Relaxed surfaces of PdBi (P63/mmc)

Miller indices refer to the conventional cell with roughly a = 4.3 Å, c = 5.7 Å. A slab's termination, or an adsorbate's site, needn't be the most stable one. Unless it was free, the lattice is the bulk crystal's, which may come from another functional.

A (11-22) slab (10 Bi and 10 Pd atoms), relaxed in RPBE:
20
Lattice="7.277 0 0 0 7.5395 0 0 0 23.1807" pbc="T T F"
Bi 3.87 2.591 8.019
Bi 6.912 1.22 8.114
Pd 0.887 3.618 8.906
Pd 4.633 7.407 9.043
Pd 2.086 1.117 9.422
Bi 5.841 4.864 9.844
Bi 2.195 5.983 9.787
Pd 3.391 3.596 10.697
Pd 7.015 7.383 10.787
Bi 4.54 1.078 11.59
Bi 0.901 2.512 11.59
Pd 2.064 7.383 12.394
Pd 5.688 3.596 12.484
Bi 3.238 4.864 13.336
Bi 6.885 5.983 13.394
Pd 6.993 1.117 13.759
Pd 4.446 7.407 14.138
Pd 0.915 3.618 14.274
Bi 2.167 1.22 15.067
Bi 5.209 2.591 15.162

A (11-22) slab with CO2H added as an adsorbate (10 Bi, 1 C, 1 H, 2 O and 10 Pd atoms), relaxed in RPBE with the first 13 atoms held:
24
Lattice="7.277 0 0 0 7.5395 0 0 0 23.1807" pbc="T T F"
Bi 3.87 2.591 6.769
Bi 6.912 1.22 6.864
Pd 0.887 3.618 7.656
Pd 4.633 7.407 7.793
Pd 2.086 1.117 8.172
Bi 2.195 5.983 8.537
Bi 5.841 4.864 8.594
Pd 3.391 3.596 9.447
Pd 7.015 7.383 9.537
Bi 4.54 1.078 10.34
Bi 0.901 2.512 10.34
Pd 2.064 7.383 11.144
Pd 5.688 3.596 11.234
Bi 3.191 4.855 12.047
Bi 6.851 5.981 12.159
Pd 6.991 1.148 12.473
Pd 4.424 7.419 12.871
Pd 0.847 3.66 13.337
Bi 2.093 1.128 13.877
Bi 5.123 2.546 13.877
C 1.222 4.434 15.184
O 2.48 4.947 15.427
O 0.369 4.412 16.054
H 2.479 5.234 16.369

A (11-22) slab with CO2H added as an adsorbate (10 Bi, 1 C, 1 H, 2 O and 10 Pd atoms), relaxed in RPBE with the first 13 atoms held:
24
Lattice="7.277 0 0 0 7.5395 0 0 0 23.1807" pbc="T T F"
Bi 3.87 2.591 6.769
Bi 6.912 1.22 6.864
Pd 0.887 3.618 7.656
Pd 4.633 7.407 7.793
Pd 2.086 1.117 8.172
Bi 2.195 5.983 8.537
Bi 5.841 4.864 8.594
Pd 3.391 3.596 9.447
Pd 7.015 7.383 9.537
Bi 4.54 1.078 10.34
Bi 0.901 2.512 10.34
Pd 2.064 7.383 11.144
Pd 5.688 3.596 11.234
Bi 3.205 4.854 12.074
Bi 6.837 6.035 12.081
Pd 7 1.151 12.529
Pd 4.427 7.413 12.957
Pd 0.78 3.72 13.073
Bi 2.239 1.364 13.707
Bi 5.347 2.727 13.964
O 4.051 6.436 15.16
O 2.083 7.513 15.653
C 3.052 6.695 15.874
H 2.96 6.151 16.843

A (11-22) slab with CO2H added as an adsorbate (10 Bi, 1 C, 1 H, 2 O and 10 Pd atoms), relaxed in RPBE with the first 13 atoms held:
24
Lattice="7.277 0 0 0 7.5395 0 0 0 23.1807" pbc="T T F"
Bi 3.87 2.591 6.769
Bi 6.912 1.22 6.864
Pd 0.887 3.618 7.656
Pd 4.633 7.407 7.793
Pd 2.086 1.117 8.172
Bi 2.195 5.983 8.537
Bi 5.841 4.864 8.594
Pd 3.391 3.596 9.447
Pd 7.015 7.383 9.537
Bi 4.54 1.078 10.34
Bi 0.901 2.512 10.34
Pd 2.064 7.383 11.144
Pd 5.688 3.596 11.234
Bi 3.214 4.856 12.048
Bi 6.864 5.995 12.057
Pd 6.9 1.15 12.441
Pd 0.868 3.63 12.988
Pd 4.387 7.409 12.955
Bi 2.06 1.232 13.805
Bi 5.149 2.426 14.109
O 4.828 6.486 15.063
O 5.479 0.929 16.022
C 5.253 7.21 16.003
H 5.466 6.692 16.966
